Relaxed point defects in Ba3ScBi3 (Cmce)

Each is one defect in a periodic cell, named by the atoms that it adds and removes. Nearby atoms may have rearranged, and its site needn't be the most stable one. Unless it was free, the lattice is the bulk crystal's, which may come from another functional.

Fe in place of one Sc atom (Ba24Bi24FeSc7, charge -3, atomic moments summing to 2.2 μB), relaxed in r2SCAN+rVV10:
56
Lattice="10.8779 -3.7407 0 0 -14.9628 0 0 -7.4814 -14.4951" pbc="T T T"
Fe 9.31 -22.44 -14.49
Sc 1.832 -11.216 -14.487
Bi 10.855 -13.289 -13.006
Bi 10.874 -20.773 -12.926
Bi 7.38 -23.95 -12.752
Bi 7.372 -16.554 -12.755
Ba 7.153 -20.324 -12.687
Bi 3.47 -20.243 -12.744
Bi 3.469 -12.785 -12.728
Ba 3.816 -16.432 -12.574
Ba 7.01 -12.557 -12.603
Ba 3.839 -8.853 -12.589
Ba 10.748 -24.756 -12.375
Ba 10.846 -17.397 -12.236
Ba 0.007 -9.881 -9.516
Ba 0.018 -17.365 -9.448
Ba 3.883 -20.096 -9.213
Ba 7.079 -16.4 -9.179
Ba 3.806 -12.664 -9.157
Ba 7.057 -8.864 -9.215
Bi 7.407 -20.255 -9.038
Bi 3.52 -16.518 -9.006
Bi 7.376 -12.766 -9.011
Bi 3.508 -9.035 -9.003
Bi 0.019 -13.235 -8.779
Bi 0.003 -5.843 -8.783
Sc 9.097 -18.7 -7.254
Sc 1.803 -14.97 -7.24
Sc 9.033 -11.223 -7.248
Sc 1.853 -7.475 -7.248
Bi 0.012 -16.688 -5.71
Bi 0.013 -9.117 -5.713
Bi 7.4 -17.149 -5.467
Bi 3.509 -13.409 -5.477
Bi 7.381 -9.672 -5.482
Bi 3.517 -5.93 -5.493
Ba 3.848 -17.276 -5.31
Ba 7.04 -13.578 -5.281
Ba 3.838 -9.829 -5.303
Ba 7.091 -6.031 -5.323
Ba 0.003 -12.561 -5.044
Ba 0.012 -5.08 -4.98
Ba 10.871 -5.052 -2.252
Ba 10.734 -12.644 -2.122
Ba 3.805 -13.528 -1.899
Ba 6.985 -9.878 -1.889
Ba 3.858 -6.088 -1.92
Ba 7.174 -17.072 -1.815
Bi 3.441 -9.661 -1.772
Bi 7.385 -5.888 -1.754
Bi 7.379 -13.453 -1.735
Bi 3.509 -2.202 -1.737
Bi 10.863 -16.635 -1.574
Bi 10.868 -9.152 -1.487
Sc 1.713 -11.227 -0.008
Sc 9 -7.484 -0.002

Fe in place of one Sc atom (Ba24Bi24FeSc7, charge -2, atomic moments summing to 2.9 μB), loosely relaxed in r2SCAN+rVV10:
56
Lattice="10.8779 -3.7407 0 0 -14.9628 0 0 -7.4814 -14.4951" pbc="T T T"
Fe 9.145 -22.438 -14.493
Sc 1.84 -11.214 -14.483
Bi 10.862 -13.276 -13.008
Bi 10.85 -20.799 -12.94
Bi 7.366 -23.922 -12.73
Ba 7.153 -20.317 -12.691
Bi 3.477 -20.23 -12.736
Bi 7.385 -16.539 -12.732
Bi 3.476 -12.785 -12.715
Ba 3.819 -16.428 -12.6
Ba 7.024 -12.566 -12.609
Ba 3.843 -8.848 -12.597
Ba 10.747 -24.755 -12.389
Ba 10.855 -17.425 -12.267
Ba 0.015 -17.413 -9.496
Ba 0.009 -9.877 -9.527
Ba 3.873 -20.112 -9.222
Ba 7.042 -16.36 -9.195
Ba 3.87 -12.615 -9.177
Ba 7.055 -8.879 -9.226
Bi 7.413 -20.24 -9.028
Bi 3.511 -16.505 -9.007
Bi 7.391 -12.774 -9.012
Bi 3.504 -9.031 -9.005
Bi 0.01 -5.86 -8.779
Bi 0.024 -13.29 -8.742
Sc 9.047 -18.703 -7.253
Sc 1.863 -14.967 -7.241
Sc 9.025 -11.225 -7.246
Sc 1.86 -7.478 -7.247
Bi 0.016 -16.635 -5.75
Bi 0.007 -9.106 -5.715
Bi 7.416 -17.167 -5.472
Bi 3.51 -13.428 -5.481
Bi 7.387 -9.677 -5.48
Bi 3.503 -5.924 -5.49
Ba 3.893 -17.309 -5.288
Ba 7.062 -13.558 -5.275
Ba 3.847 -9.821 -5.295
Ba 7.036 -6.081 -5.303
Ba 0.015 -12.52 -4.999
Ba 0.006 -5.083 -4.968
Ba 10.875 -5.021 -2.223
Ba 10.741 -12.649 -2.104
Ba 3.804 -13.526 -1.876
Ba 6.996 -9.865 -1.89
Ba 3.859 -6.095 -1.911
Ba 7.172 -17.085 -1.817
Bi 7.363 -13.464 -1.751
Bi 3.452 -9.669 -1.778
Bi 7.402 -5.9 -1.772
Bi 3.512 -2.212 -1.757
Bi 10.841 -16.61 -1.557
Bi 0.004 -5.42 -1.48
Sc 1.723 -11.224 -0.01
Sc 9.017 -7.483 -0.001

Fe in place of one Sc atom (Ba24Bi24FeSc7, atomic moments summing to 4.1 μB), loosely relaxed in r2SCAN+rVV10:
56
Lattice="10.8779 -3.7407 0 0 -14.9628 0 0 -7.4814 -14.4951" pbc="T T T"
Fe 9.012 -22.443 -14.49
Sc 1.841 -11.223 -14.492
Bi 10.733 -20.887 -13.021
Bi 0.006 -9.529 -13.014
Bi 7.434 -23.895 -12.803
Bi 3.475 -20.242 -12.737
Bi 7.411 -16.518 -12.727
Bi 3.488 -12.777 -12.724
Ba 7.057 -20.144 -12.589
Ba 3.886 -16.384 -12.594
Ba 7.029 -12.598 -12.597
Ba 3.838 -8.858 -12.577
Ba 10.827 -24.804 -12.293
Ba 0.009 -13.697 -12.258
Ba 0.018 -17.392 -9.473
Ba 0.007 -9.888 -9.517
Ba 3.864 -20.093 -9.174
Ba 7.047 -16.35 -9.17
Ba 3.85 -12.611 -9.169
Ba 7.045 -8.864 -9.179
Bi 7.406 -20.238 -9.032
Bi 3.5 -16.489 -9.034
Bi 7.386 -12.748 -9.034
Bi 3.505 -9.014 -9.022
Bi 0 -5.828 -8.756
Bi 0.018 -13.29 -8.739
Sc 1.851 -7.479 -7.252
Sc 9.047 -18.704 -7.249
Sc 1.86 -14.967 -7.241
Sc 9.033 -11.223 -7.249
Bi 0.013 -16.636 -5.75
Bi 0.004 -9.135 -5.743
Bi 7.41 -17.17 -5.464
Bi 3.506 -13.439 -5.451
Bi 7.386 -9.701 -5.46
Bi 3.502 -5.945 -5.483
Ba 3.865 -17.316 -5.314
Ba 7.051 -13.578 -5.319
Ba 3.846 -9.83 -5.33
Ba 7.042 -6.088 -5.324
Ba 0.017 -12.533 -5.02
Ba 0.01 -5.073 -4.978
Ba 10.831 -12.599 -2.203
Ba 0.006 -1.267 -2.234
Ba 7.065 -17.263 -1.904
Ba 3.866 -13.555 -1.888
Ba 7.031 -9.835 -1.902
Ba 3.852 -6.086 -1.924
Bi 3.472 -9.686 -1.77
Bi 7.404 -5.928 -1.767
Bi 3.485 -2.186 -1.761
Bi 7.443 -13.5 -1.687
Bi 10.725 -16.518 -1.474
Bi 0.008 -5.43 -1.481
Sc 1.803 -11.223 -0.003
Sc 9.051 -7.48 0

Fe in place of one Sc atom (Ba24Bi24FeSc7, charge +2, atomic moments summing to 2.9 μB), relaxed in r2SCAN+rVV10:
56
Lattice="10.8779 -3.7407 0 0 -14.9628 0 0 -7.4814 -14.4951" pbc="T T T"
Sc 1.813 -18.696 -14.49
Sc 9.084 -14.958 -14.489
Sc 1.861 -11.218 -14.489
Bi 10.729 -20.883 -13.025
Bi 0.026 -9.486 -13.05
Bi 7.437 -23.815 -12.906
Bi 3.483 -20.218 -12.738
Bi 7.436 -16.46 -12.696
Bi 3.499 -12.753 -12.709
Ba 7.087 -20.087 -12.568
Ba 3.891 -16.368 -12.589
Ba 7.036 -12.603 -12.616
Ba 3.822 -8.854 -12.576
Ba 10.851 -24.794 -12.27
Ba 0.035 -13.728 -12.238
Ba 10.862 -13.634 -9.551
Ba 0.003 -17.396 -9.491
Ba 3.835 -20.09 -9.169
Ba 7.028 -16.323 -9.16
Ba 3.831 -12.601 -9.165
Ba 7.025 -8.86 -9.165
Bi 7.369 -12.714 -9.059
Bi 7.388 -20.249 -9.018
Bi 3.472 -16.482 -9.049
Bi 3.492 -8.999 -9.035
Bi 0.005 -13.29 -8.73
Bi 10.86 -9.555 -8.744
Sc 9.035 -18.709 -7.252
Sc 1.832 -7.488 -7.253
Sc 1.852 -14.973 -7.239
Sc 9.024 -11.219 -7.248
Bi -0.001 -16.649 -5.764
Bi 10.855 -12.901 -5.761
Bi 7.404 -17.155 -5.485
Bi 3.49 -5.968 -5.481
Bi 3.487 -13.459 -5.432
Bi 7.373 -9.73 -5.427
Ba 3.847 -17.336 -5.325
Ba 7.038 -13.583 -5.322
Ba 3.834 -9.838 -5.318
Ba 7.031 -6.118 -5.329
Ba 0.007 -12.544 -5.012
Ba 10.871 -8.821 -4.953
Ba 0.032 -1.248 -2.259
Ba 10.859 -12.604 -2.233
Ba 7.092 -17.304 -1.933
Ba 3.845 -13.57 -1.881
Ba 7.046 -9.812 -1.876
Ba 3.853 -6.089 -1.933
Bi 7.417 -5.987 -1.785
Bi 3.514 -2.198 -1.767
Bi 3.497 -9.705 -1.75
Bi 7.438 -13.565 -1.598
Bi 10.744 -16.519 -1.479
Bi 0.028 -5.461 -1.446
Fe 9.086 -14.956 -0.006
